Relaxed surfaces of TiAl5Ru4 (Cmmm)

Miller indices refer to the conventional cell with roughly a = 14.2 Å, b = 4.4 Å, c = 4.4 Å. A slab's termination, or an adsorbate's site, needn't be the most stable one. Unless it was free, the lattice is the bulk crystal's, which may come from another functional.

A (100) slab (10 Al, 8 Ru and 2 Ti atoms), relaxed in r2SCAN:
20
Lattice="4.3638 0 0 0 4.3603 0 0 0 27.5846" pbc="T T F"
Al 0 0 7.417
Al 2.182 2.18 7.438
Ru 2.182 0 8.618
Ru 0 2.18 8.617
Ti 0 0 10.204
Al 2.182 2.18 10.197
Ru 2.182 0 11.724
Ru 0 2.18 11.722
Al 0 0 13.014
Al 2.182 2.18 12.989
Al 2.182 0 14.57
Al 0 2.18 14.595
Ru 0 0 15.861
Ru 2.182 2.18 15.863
Ti 2.182 0 17.381
Al 0 2.18 17.388
Ru 0 0 18.967
Ru 2.182 2.18 18.968
Al 0 2.18 20.147
Al 2.182 0 20.168
